Relaxed structures: amorphous SiO2/HfO2 with an oxide layer of 75% Yb and 25% Nb

Each slab has the added oxide between SiO2 below and HfO2 above. Learned potentials melted, quenched and relaxed it. DFT then relaxed only its middle, for up to 12 steps.

A slab (Hf24Nb2O110Si24Yb6), relaxed in r2SCAN:
166
Lattice="10.5 0 0 0 10.5 0 0 0 29" pbc="T T F"
O 10.41 6.859 5.246
O 7.79 6.24 5.255
O 4.939 6.402 5.307
O 6.233 4.165 5.481
O 9.533 4.225 5.586
O 2.525 7.428 5.63
O 0.733 9.463 5.617
O 2.498 0.951 5.796
Si 6.339 5.727 5.811
Si 9.263 5.832 5.838
O 10.414 1.648 5.902
O 7.831 2.153 5.877
O 5.089 1.95 6.04
Si 0.988 7.881 5.966
Si 1.001 0.464 6.244
Si 6.422 2.822 6.348
Si 9.294 2.764 6.311
Si 3.802 6.824 6.422
Si 3.625 1.691 6.707
O 2.949 3.075 7.194
O 6.349 5.993 7.417
O 4.55 7.909 7.388
O 3.467 5.588 7.456
O 9.305 6.053 7.462
O 0.857 7.606 7.568
O 0.977 0.293 7.849
O 1.061 4.887 7.805
O 3.947 0.714 7.941
O 9.174 3.035 7.935
O 6.599 3.22 7.935
O 7.126 8.416 7.892
Si 2.572 4.368 8.068
Si 5.906 7.375 8.123
Si 0.24 6.236 8.198
O 9.079 9.995 8.581
O 6.504 0.295 8.685
Si 7.905 3.385 8.912
Si 7.565 9.588 8.911
Si 0.093 10.263 9.107
Si 4.981 0.606 9.239
O 2.722 4.108 9.63
O 5.66 7.175 9.7
O 0.088 6.255 9.781
O 7.697 4.73 9.862
O 0.744 9.05 9.945
O 4.37 9.782 9.972
O 10.411 0.889 10.224
O 8.188 2.34 10.153
O 5.279 1.724 10.369
O 7.429 9.023 10.448
O 0.311 3.276 10.614
Si 9.69 2.138 10.886
Si 1.854 3.731 10.947
Si 6.384 7.873 10.967
Si 7.837 5.24 11.415
Si 0.232 5.989 11.375
Si 1.093 8.78 11.533
Si 3.989 9.389 11.498
O 2.687 8.454 11.58
O 2.755 2.637 11.655
O 7.216 6.7 11.692
O 1.549 5.117 11.752
O 9.375 5.249 11.87
Yb 6.522 1.978 12.041
O 0.333 7.433 12.044
O 5.294 8.498 11.984
O 3.711 0.225 12.327
O 9.11 1.911 12.362
O 7.021 4.252 12.505
O 0.595 9.93 12.495
Si 3.308 1.703 12.872
O 7.076 0.246 13.158
Yb 9.407 0.07 13.413
O 4.782 2.264 13.407
O 2.138 1.742 13.941
Si 6.943 4.628 14.183
O 8.455 8.912 14.39
O 8.067 5.711 14.514
O 4.749 9.204 14.57
Nb 6.507 9.697 14.727
O 7.325 3.098 14.809
O 5.54 4.917 14.864
O 9.739 1.038 15.275
Yb 4.93 2.685 15.597
Hf 8.553 7.298 15.592
Yb 1.702 2.434 15.809
O 10.19 3.591 15.847
O 3.252 3.822 15.947
Yb 4.494 7.452 15.882
O 6.628 8.082 15.923
O 6.656 0.597 16.043
Nb 8.762 2.456 15.989
O 10.303 6.777 16.094
O 3.472 1.165 16.266
O 2.764 6.48 16.539
Yb 10.191 5.274 17.505
O 1.209 1.332 17.635
O 8.272 3.789 17.607
Hf 3.316 4.993 17.602
O 8.176 6.428 17.555
O 4.442 8.823 17.557
O 8.673 1.289 17.671
O 5.261 3.603 17.695
O 5.107 6.24 17.674
O 1.479 4.072 17.835
O 8.63 9.195 17.76
Hf 3.189 0.048 17.858
O 1.447 9.27 17.853
Hf 6.911 0.051 18.118
O 5.083 0.755 18.219
Hf 6.703 5.161 18.215
Hf 10.293 10.445 18.231
O 10.34 6.78 19.084
O 3.088 6.623 19.244
Hf 4.83 7.746 19.247
Hf 8.482 7.759 19.237
Hf 1.451 2.679 19.302
Hf 1.541 7.876 19.331
O 3.089 1.431 19.38
Hf 4.95 2.43 19.36
Hf 8.594 2.643 19.37
O 6.948 1.444 19.541
O 6.721 6.652 19.59
O 6.702 9.155 19.589
O 10.238 1.389 19.651
O 3.347 3.886 19.68
O 10.167 3.952 19.731
O 6.789 3.941 19.804
O 3.266 9.157 19.796
O 10.208 9.197 19.811
O 1.491 2.787 21.4
O 4.989 2.786 21.4
O 8.49 2.787 21.401
O 1.488 8.037 21.401
O 4.99 8.037 21.403
O 8.49 8.037 21.403
O 1.491 0.062 21.596
O 4.993 0.061 21.596
O 8.49 0.061 21.601
O 1.494 5.312 21.593
O 4.99 5.311 21.596
O 8.491 5.31 21.6
Hf 3.241 4.197 21.885
Hf 6.739 4.198 21.885
Hf 10.242 4.198 21.884
Hf 3.241 9.449 21.885
Hf 6.74 9.447 21.89
Hf 10.241 9.447 21.888
Hf 1.492 1.534 22.983
Hf 4.991 1.532 22.983
Hf 8.491 1.533 22.985
Hf 1.492 6.782 22.983
Hf 4.99 6.782 22.986
Hf 8.492 6.782 22.986
O 3.242 0.386 23.41
O 6.74 0.385 23.414
O 10.241 0.385 23.41
O 3.24 2.826 23.356
O 6.737 2.825 23.355
O 10.241 2.824 23.354
O 3.241 5.635 23.412
O 6.739 5.636 23.41
O 10.244 5.633 23.409
O 3.237 8.076 23.355
O 6.74 8.075 23.361
O 10.241 8.072 23.358

A slab (Hf24Nb2O110Si24Yb6), relaxed in r2SCAN:
166
Lattice="10.5 0 0 0 10.5 0 0 0 29" pbc="T T F"
O 7.074 5.351 5.192
O 8.519 3.264 5.263
O 4.987 6.878 5.352
O 9.658 9.838 5.383
O 0.181 1.954 5.531
O 0.359 4.674 5.543
O 5.812 2.971 5.63
O 2.232 6.563 5.621
O 10.15 7.222 5.554
O 7.643 7.976 5.632
O 3.707 4.437 5.666
Si 6.57 6.749 5.842
Si 7.146 3.866 5.86
Si 9.993 3.36 5.954
Si 3.713 6.039 6.014
Si 0.732 6.16 6.123
Si 9.18 8.419 6.059
Si 0.029 0.477 6.183
O 3.584 1.677 6.275
Si 4.358 3.107 6.364
O 1.559 10.446 6.391
Si 2.772 0.63 7.233
O 6.54 6.491 7.43
O 7.267 3.893 7.485
O 9.779 0.637 7.627
O 9.819 3.483 7.565
O 3.912 6.239 7.618
O 9.44 8.628 7.678
O 0.684 6.24 7.753
O 3.672 9.899 7.835
O 4.418 3.445 7.934
Si 8.556 4.02 8.44
Si 5.299 6.483 8.442
O 2.139 1.494 8.461
Si 9.726 9.904 8.703
O 8.817 5.601 8.763
Si 10.433 5.783 9.086
O 4.895 7.92 9.198
Si 4.387 9.482 9.241
Si 4.416 4.065 9.442
O 0.661 9.854 9.447
O 5.517 5.282 9.481
O 5.808 10.244 9.569
O 8.313 3.099 9.711
Si 1.827 0.502 9.84
O 0.434 4.339 9.766
O 3.003 4.769 9.794
O 8.606 10.01 9.871
O 0.831 6.606 10.222
O 3.198 10.114 10.226
O 4.871 3.02 10.614
Si 1.641 5.165 10.552
Si 7.07 10.194 10.582
O 1.089 1.248 11.052
O 7.307 1.18 11.192
Si 8.058 2.636 11.226
O 7.064 9.101 11.733
O 7.092 3.714 11.933
Yb 9.835 0.162 12.009
O 9.418 2.369 12.018
Si 5.474 3.544 12.071
O 1.75 4.853 12.101
O 4.771 4.892 12.479
Yb 0.893 2.921 12.741
O 2.757 1.956 12.865
O 0.373 9.294 13.155
O 5.392 2.414 13.311
Yb 3.259 5.545 13.718
O 4.853 9.816 13.712
O 8.402 10.488 13.671
Yb 6.942 8.877 13.842
Nb 3.949 1.116 13.918
O 2.836 7.583 13.995
O 0.243 1.158 14.078
O 1.954 4.002 14.439
Si 0.917 10.145 14.399
O 5.278 7.601 14.482
O 2.548 10.145 14.48
O 9.84 4.115 14.621
Si 3.871 8.667 14.553
O 7.768 7.009 14.928
O 4.696 5.007 15.338
Nb 8.825 0.657 15.402
O 7.802 2.145 15.417
Yb 5.811 3.132 15.539
Si 0.779 4.11 15.493
O 4.168 1.767 15.615
Hf 8.971 5.643 15.685
Hf 5.922 6.454 15.939
O 7.485 9.824 15.911
O 0.159 9.912 15.86
O 7.207 4.787 16.205
O 0.466 5.612 16.175
O 4.014 8.949 16.161
O 0.957 3.115 16.727
O 6.221 7.756 17.494
O 9.053 0.56 17.68
O 5.984 2.818 17.688
O 8.922 5.834 17.797
O 1.932 8.447 17.815
O 9.145 8.496 17.831
O 2.077 0.495 17.86
Hf 3.652 9.693 17.897
O 5.558 0.036 18.005
O 8.987 3.296 17.978
O 5.212 5.406 17.992
Hf 7.396 9.572 17.988
Hf 0.322 9.686 18.033
O 2.4 5.521 18.092
Yb 0.291 4.523 18.173
Hf 7.319 4.272 18.326
Si 3.768 4.817 18.613
O 3.583 3.243 18.964
Hf 5.707 1.624 19.297
O 3.955 8.217 19.302
Hf 2.078 1.794 19.38
Hf 9.125 1.853 19.357
Hf 5.679 7.096 19.378
Hf 2.023 7.178 19.379
Hf 9.1 7.18 19.384
O 0.466 2.933 19.582
O 0.318 8.31 19.641
O 7.414 0.448 19.717
O 7.325 8.283 19.656
O 0.302 0.451 19.754
O 3.838 0.653 19.823
O 7.309 2.931 19.819
O 7.289 5.72 19.813
O 0.338 5.865 19.85
O 3.912 5.747 19.964
O 2.1 1.666 21.492
O 5.605 1.663 21.492
O 9.102 1.666 21.495
O 2.099 6.917 21.494
O 5.604 6.913 21.489
O 9.105 6.914 21.489
O 2.103 4.388 21.689
O 5.603 4.386 21.682
O 9.104 4.386 21.691
O 2.102 9.639 21.691
O 5.604 9.635 21.685
O 9.102 9.637 21.686
Hf 0.351 0.253 21.978
Hf 3.854 0.251 21.974
Hf 7.353 0.253 21.976
Hf 0.354 5.503 21.977
Hf 3.853 5.502 21.973
Hf 7.354 5.501 21.972
Hf 2.103 2.915 23.078
Hf 5.603 2.915 23.075
Hf 9.102 2.915 23.081
Hf 2.102 8.165 23.079
Hf 5.603 8.164 23.075
Hf 9.102 8.164 23.075
O 3.852 1.619 23.447
O 3.855 6.868 23.447
O 7.354 6.87 23.445
O 0.353 1.62 23.452
O 7.353 1.62 23.451
O 0.353 4.063 23.505
O 3.854 4.061 23.5
O 7.349 4.063 23.502
O 0.351 6.87 23.452
O 0.35 9.313 23.503
O 3.854 9.31 23.501
O 7.352 9.312 23.502

A slab (Hf24Nb2O110Si24Yb6), relaxed in r2SCAN:
166
Lattice="10.5 0 0 0 10.5 0 0 0 29" pbc="T T F"
O 1.726 0.815 5.18
O 8.563 4.352 5.233
O 8.873 7.211 5.313
O 9.904 9.843 5.301
O 4.494 1.259 5.378
O 7.326 1.817 5.503
O 9.898 2.016 5.538
O 2.766 3.223 5.561
Si 0.227 0.651 5.842
O 5.592 3.574 5.785
O 6.58 5.995 5.842
Si 2.967 1.622 5.872
Si 8.563 2.838 5.919
Si 8.208 5.837 5.889
Si 5.797 2.002 6.046
O 1.761 5.754 6.065
Si 9.53 8.482 6.128
Si 2.728 4.519 6.514
Si 5.654 4.928 6.65
O 0.451 7.987 6.682
O 4.114 5.325 6.776
Si 1.43 6.865 7.216
O 8.553 8.902 7.342
O 0.432 0.506 7.457
O 2.876 1.287 7.466
O 8.455 3.114 7.533
O 8.64 5.703 7.46
O 5.712 1.647 7.617
O 2.737 7.598 7.847
O 2.188 3.916 7.93
O 6.353 4.644 8.096
Si 7.969 4.474 8.307
Si 1.719 0.686 8.441
O 0.811 6.047 8.469
Si 8.082 9.222 8.839
O 6.681 10.021 8.759
Si 6.298 1.108 9.03
O 2.397 9.816 9.141
Si 1.486 4.696 9.172
Si 3.166 8.352 9.236
O 7.513 7.784 9.474
O 9.401 9.74 9.524
O 7.552 1.855 9.649
O 4.768 8.312 9.603
O 0.928 1.246 9.741
O 8.422 4.545 9.845
O 5.043 1.267 10.096
O 0.378 4.006 10.085
O 2.707 5.214 10.099
Si 6.149 7.858 10.388
Yb 9.277 2.585 10.479
O 2.438 7.74 10.561
O 5.949 6.356 10.948
Yb 0.319 10.004 10.915
O 5.057 3.784 11.064
Yb 9.643 6.179 11.072
Si 4.579 2.262 11.265
Si 2.483 6.253 11.335
O 2.941 2.258 11.397
O 6.692 8.871 11.601
O 8.791 0.302 11.756
Si 5.245 5.206 11.849
O 9.409 8.32 11.812
O 1.036 6.197 11.983
Si 8.175 9.316 12.179
O 0.517 1.271 12.32
O 3.795 5.862 12.275
Si 1.837 2.175 12.554
O 8.373 3.082 12.606
O 5.076 1.651 12.731
O 8.658 5.686 12.736
O 3.532 8.703 12.803
O 6.214 4.802 13.094
O 1.372 3.482 13.39
Si 7.822 4.482 13.359
Yb 8.984 1.342 13.625
O 7.979 9.688 13.786
O 2.683 1.493 13.881
Si 4.308 1.399 14.124
Nb 3.428 8.582 14.528
O 4.597 10.454 14.806
O 8.037 4.334 14.969
O 2.583 6.895 14.979
O 1.738 9.453 14.989
O 10.482 1.426 15.207
O 4.686 2.495 15.242
Hf 1.425 2.863 15.278
O 7.613 1.423 15.367
O 5.222 8.093 15.421
Yb 6.644 9.881 15.37
O 0.268 4.371 15.827
O 5.365 5.378 16.118
O 2.732 4.194 16.231
Hf 1.573 5.872 16.246
Hf 0.774 10.427 16.309
O 2.085 1.47 16.722
Hf 4.595 3.691 16.749
O 7.416 8.429 16.683
Yb 8.897 4.601 16.803
Si 7.557 1.808 16.929
Nb 5.999 6.967 16.853
O 10.339 6.513 17.345
O 6.576 3.058 17.393
O 6.963 0.397 17.504
O 9.853 9.554 17.5
O 8.913 2.46 17.621
O 7.664 6.166 17.611
O 1.86 9.727 17.907
O 2.391 6.285 17.98
Hf 8.842 7.851 18.027
O 4.349 2.356 18.345
O 5.009 7.422 18.346
Hf 3.178 0.728 18.355
O 4.938 4.748 18.949
O 4.643 10.052 18.851
O 10.27 4.431 19.084
Hf 6.487 10.028 19.302
Hf 0.794 6.172 19.363
Hf 5.958 3.142 19.458
Hf 3.751 6.312 19.52
Hf 0.563 9.794 19.464
O 9.979 0.913 19.631
Hf 9.368 2.779 19.642
O 10.2 7.917 19.589
O 7.573 8.399 19.595
O 2.126 0.83 19.942
O 7.197 1.314 19.925
O 7.666 4.069 19.865
O 2.331 4.905 19.996
O 2.322 7.794 19.984
O 0.841 2.803 21.527
O 6.09 2.803 21.534
O 0.839 6.304 21.529
O 6.088 6.306 21.534
O 0.838 9.803 21.529
O 6.087 9.804 21.534
O 3.369 2.804 21.727
O 8.618 2.805 21.731
O 3.367 6.304 21.728
O 8.616 6.307 21.732
O 3.366 9.804 21.728
O 8.615 9.805 21.731
Hf 2.255 1.054 22.012
Hf 7.504 1.055 22.019
Hf 2.256 4.552 22.012
Hf 7.506 4.555 22.018
Hf 2.254 8.054 22.012
Hf 7.503 8.055 22.021
Hf 4.841 2.803 23.118
Hf 10.093 2.804 23.115
Hf 4.839 6.303 23.118
Hf 10.092 6.304 23.115
Hf 4.838 9.803 23.119
Hf 10.091 9.804 23.115
O 0.886 1.055 23.483
O 3.694 1.055 23.541
O 6.135 1.054 23.491
O 8.946 1.055 23.544
O 0.887 4.552 23.483
O 3.695 4.554 23.542
O 6.136 4.553 23.488
O 8.948 4.557 23.543
O 0.887 8.055 23.486
O 3.694 8.054 23.54
O 6.135 8.054 23.493
O 8.947 8.056 23.544

A slab (Hf24Nb2O110Si24Yb6), relaxed in r2SCAN:
166
Lattice="10.5 0 0 0 10.5 0 0 0 29" pbc="T T F"
O 9.453 1.031 5.199
O 2.692 1.472 5.212
O 0.976 9.902 5.191
O 3.265 4.152 5.434
O 9.105 8.671 5.398
O 3.424 9.337 5.385
O 4.354 6.725 5.458
O 8.498 3.562 5.581
Si 9.963 10.041 5.711
O 0.69 3.065 5.83
Si 2.359 10.477 5.807
O 5.934 4.643 5.869
O 8.193 6.123 5.925
Si 9.647 2.476 5.994
Si 2.338 2.895 5.962
Si 4.397 5.188 6.072
Si 4.208 8.184 6.205
Si 7.524 4.675 6.309
Si 8.807 7.499 6.531
O 5.645 8.907 6.483
O 9.979 10.101 7.333
O 2.252 0.192 7.439
O 10.143 7.243 7.394
O 2.799 2.696 7.519
O 9.347 2.107 7.558
O 3.961 5.355 7.641
O 3.351 7.867 7.558
O 7.769 8.031 7.638
O 7.481 0.161 7.685
Si 6.704 9.219 7.668
O 7.533 4.379 7.896
Si 9.003 0.622 8.115
Si 2.952 1.328 8.383
Si 3.072 6.487 8.393
O 1.5 6.109 8.526
O 4.458 0.77 8.647
Si 0.191 6.917 8.919
O 5.91 9.083 9.047
Si 7.23 4.186 9.469
O 9.15 0.499 9.703
Si 5.065 10.255 9.749
O 2.099 1.586 9.753
O 9.701 5.975 9.768
O 3.575 6.869 9.861
O 6.276 2.965 9.964
O 8.629 3.732 10.131
O 6.713 5.609 10.057
O 0.748 7.921 10.141
O 0.675 3.815 10.359
O 3.862 9.499 10.481
Si 9.815 4.647 10.697
O 6.009 0.498 10.769
Si 1.309 2.423 10.891
Si 3.958 7.971 10.977
Si 9.158 0.819 11.284
Si 6.389 1.977 11.284
Si 5.912 5.979 11.432
O 4.618 5.077 11.525
O 5.428 7.553 11.51
O 0.037 1.652 11.591
Si 1.302 7.403 11.614
O 7.941 1.736 11.762
O 1.417 5.824 11.954
O 2.759 7.971 12.069
O 2.207 2.677 12.207
O 9.234 9.973 12.18
O 9.413 4.967 12.275
O 5.519 2.391 12.527
O 6.912 5.781 12.69
Yb 3.246 4.476 12.809
O 0.273 7.93 12.805
Si 10.282 9.44 13.316
O 1.028 10.456 13.339
Si 8.152 5.024 13.407
Nb 1.076 1.833 13.961
Yb 0.433 5.765 13.952
O 7.878 3.606 14.099
O 0.507 3.687 14.26
O 4.646 4.159 14.386
O 8.805 6.035 14.533
Yb 5.959 2.523 14.614
O 2.577 5.724 14.57
O 2.725 1.788 14.783
O 9.666 9.258 14.774
O 10.333 1.407 15.335
O 2.849 9.447 15.496
O 5.401 0.057 15.812
O 0.638 6.844 15.807
Hf 2.619 7.511 15.776
Yb 8.802 7.776 15.947
Yb 9.177 3.138 16.14
Hf 3.68 4.599 16.063
Nb 3.557 0.601 16.256
O 4.336 6.564 16.311
O 4.463 2.555 16.443
O 7.159 2.638 16.364
O 8.171 9.945 17.033
Yb 10.296 10.477 17.129
O 1.905 0.962 17.412
O 2.142 4.86 17.466
O 7.234 7.719 17.48
O 9.747 4.748 17.608
O 9.98 8.061 17.641
Hf 6.217 9.809 17.568
O 2.156 7.763 17.657
O 4.689 4.637 17.798
O 7.068 4.84 17.813
O 9.44 1.822 17.868
Hf 6.002 2.996 17.967
Hf 0.587 6.296 17.997
O 4.204 0.224 18.058
Hf 5.717 6.444 18.141
O 4.916 8.365 18.349
O 6.524 1.107 18.362
Hf 8.636 8.267 19.222
Hf 8.303 1.001 19.272
Hf 2.857 1.219 19.254
O 4.309 2.719 19.268
Hf 3.178 4.503 19.282
Hf 8.431 4.882 19.254
Hf 3.201 8.03 19.334
O 9.701 10.011 19.291
O 9.683 6.465 19.512
O 4.317 6.267 19.58
O 7.466 3.007 19.674
O 1.829 6.309 19.716
O 7.156 9.669 19.691
O 1.834 2.934 19.766
O 7.127 6.436 19.761
O 2.24 9.823 19.787
O 3.121 1.123 21.393
O 8.371 1.122 21.395
O 3.12 4.616 21.392
O 8.37 4.619 21.396
O 3.119 8.121 21.389
O 8.368 8.12 21.394
O 0.593 1.125 21.59
O 5.843 1.117 21.583
O 0.591 4.62 21.587
O 5.842 4.614 21.588
O 0.591 8.121 21.589
O 5.841 8.116 21.586
Hf 1.71 2.873 21.878
Hf 6.96 2.867 21.876
Hf 1.705 6.37 21.873
Hf 6.956 6.366 21.877
Hf 1.707 9.873 21.875
Hf 6.958 9.868 21.876
Hf 4.375 1.116 22.977
Hf 9.623 1.122 22.98
Hf 4.372 4.614 22.977
Hf 9.623 4.619 22.98
Hf 4.369 8.116 22.974
Hf 9.62 8.119 22.979
O 3.075 6.371 23.345
O 3.077 9.867 23.349
O 0.271 2.873 23.406
O 3.079 2.871 23.353
O 5.522 2.863 23.402
O 8.329 2.87 23.353
O 0.267 6.369 23.402
O 5.516 6.364 23.401
O 8.325 6.373 23.352
O 0.268 9.872 23.401
O 5.519 9.866 23.398
O 8.326 9.87 23.351

A slab (Hf24Nb2O110Si24Yb6), relaxed in r2SCAN:
166
Lattice="10.5 0 0 0 10.5 0 0 0 29" pbc="T T F"
O 9.097 1.572 5.021
O 8.231 4.339 5.11
O 7.171 6.848 5.111
O 8.261 9.441 5.167
O 0.413 10.182 5.41
Si 9.341 0.075 5.672
Si 8.939 3.014 5.813
O 5.529 4.785 5.782
Si 7.1 5.345 5.792
Si 7.196 8.347 5.799
O 5.653 8.899 5.817
O 3.192 10.084 5.762
O 5.599 0.946 5.995
O 2.897 3.779 6.234
O 10.487 3.394 6.324
Si 4.717 10.113 6.382
Si 1.708 10.411 6.394
O 1.726 1.472 6.833
O 7.702 2.66 6.837
Si 4.393 4.19 6.84
Si 1.526 3.075 6.898
Si 6.295 1.896 7.134
O 9.164 0.213 7.29
O 7.702 8.119 7.328
O 7.541 5.536 7.351
O 5.116 2.912 7.536
O 1.435 9.415 7.65
O 4.487 10.1 7.991
O 4.138 5.215 8.073
O 6.744 0.899 8.325
Si 7.386 6.855 8.295
O 1.603 3.578 8.431
Si 8.28 0.438 8.61
O 5.848 6.997 8.794
Si 4.493 6.242 9.207
O 3.535 7.565 9.177
Si 1.313 10.034 9.211
Si 4.096 9.133 9.338
O 8.61 7.061 9.375
O 0.883 1.145 9.467
O 8.585 1.701 9.627
O 8.279 9.645 9.562
Si 0.951 2.805 9.719
O 0.239 8.971 9.787
O 2.773 9.911 9.906
Si 9.227 8.432 10.045
O 10.052 3.592 10.052
O 5.308 8.977 10.422
Si 8.599 3.033 10.549
O 4.808 5.258 10.468
O 7.36 4.141 10.556
O 1.89 3.2 10.979
Si 6.187 5.061 11.343
O 6.666 6.637 11.484
O 9.183 8.248 11.636
Si 5.719 8.006 11.713
O 8.745 2.6 12.106
O 4.397 7.414 12.423
Si 1.937 3.483 12.559
O 5.758 4.248 12.71
O 6.397 8.985 12.825
O 3.252 2.615 13.037
Si 9.664 7.649 13.034
O 3.937 10.16 13.008
O 2.092 5.022 13.052
O 0.791 7.406 13.116
O 9.067 6.137 13.241
O 0.647 2.763 13.27
Si 9.524 2.565 13.517
Nb 2.794 0.67 13.929
O 1.096 10.417 13.898
Si 1.568 6.268 13.992
O 9.166 1.137 14.193
Nb 5.067 3.122 14.182
Yb 4.5 8.393 14.198
O 9.129 8.655 14.206
Yb 7.354 10.258 14.217
O 6.253 1.729 14.261
O 9.052 3.792 14.482
Si 9.331 5.378 14.664
O 2.74 7.005 14.869
O 0.438 5.623 15.02
O 3.717 1.893 15.258
O 6.301 8.517 15.45
Hf 10.259 10.331 15.49
O 5.185 4.254 15.633
O 3.163 9.881 15.555
O 8.409 6.106 15.761
O 8.366 9.963 16.126
Hf 7.98 7.962 16.35
O 0.751 1.272 16.455
O 0.275 8.686 16.539
Yb 2.362 8.151 16.697
Yb 2.835 1.147 16.98
Yb 5.099 4.804 17.783
O 4.08 7.422 17.924
O 3.925 2.93 18.014
O 6.886 7.534 18.035
O 9.275 3.861 18.236
O 1.874 9.924 18.193
O 4.261 0.086 18.275
O 9.398 7.083 18.268
Yb 10.457 2.046 18.421
O 6.518 3.388 18.363
O 1.372 3.742 18.354
O 1.472 6.995 18.361
O 9.646 0.017 18.463
O 6.713 0.059 18.515
Hf 0.094 8.786 18.732
Hf 5.423 8.851 18.695
Hf 0.067 5.349 18.765
Hf 5.456 1.708 18.88
O 3.847 5.181 19.514
Hf 2.73 3.449 19.805
Hf 7.957 3.688 19.833
Hf 2.875 6.942 19.832
Hf 8.182 0.121 19.908
Hf 7.957 7.046 19.865
Hf 2.808 10.433 19.943
O 9.064 1.947 20.026
O 1.446 1.675 20.077
O 3.954 8.721 20.119
O 3.958 1.733 20.233
O 6.681 5.387 20.215
O 9.214 5.381 20.224
O 9.113 8.765 20.168
O 6.569 8.661 20.337
O 6.666 1.817 20.42
O 1.431 5.322 20.351
O 1.382 8.777 20.36
O 2.537 0.029 21.968
O 7.789 0.037 21.975
O 2.539 3.533 21.97
O 7.79 3.527 21.975
O 2.539 7.031 21.974
O 7.788 7.031 21.974
O 0.01 0.031 22.164
O 5.261 0.033 22.164
O 0.012 3.533 22.166
O 5.261 3.531 22.168
O 0.01 7.032 22.168
O 5.262 7.031 22.169
Hf 1.126 1.782 22.45
Hf 6.379 1.782 22.46
Hf 1.127 5.283 22.456
Hf 6.376 5.28 22.458
Hf 1.126 8.782 22.454
Hf 6.376 8.783 22.456
Hf 3.79 0.03 23.554
Hf 9.042 0.031 23.559
Hf 3.789 3.529 23.556
Hf 9.042 3.53 23.559
Hf 3.791 7.03 23.558
Hf 9.041 7.031 23.558
O 2.496 1.782 23.924
O 7.747 1.784 23.938
O 2.496 5.282 23.931
O 7.747 5.283 23.931
O 2.496 8.786 23.929
O 7.746 8.785 23.929
O 4.937 1.779 23.983
O 10.19 1.78 23.979
O 4.937 5.28 23.982
O 10.188 5.281 23.982
O 4.937 8.781 23.98
O 10.188 8.782 23.982
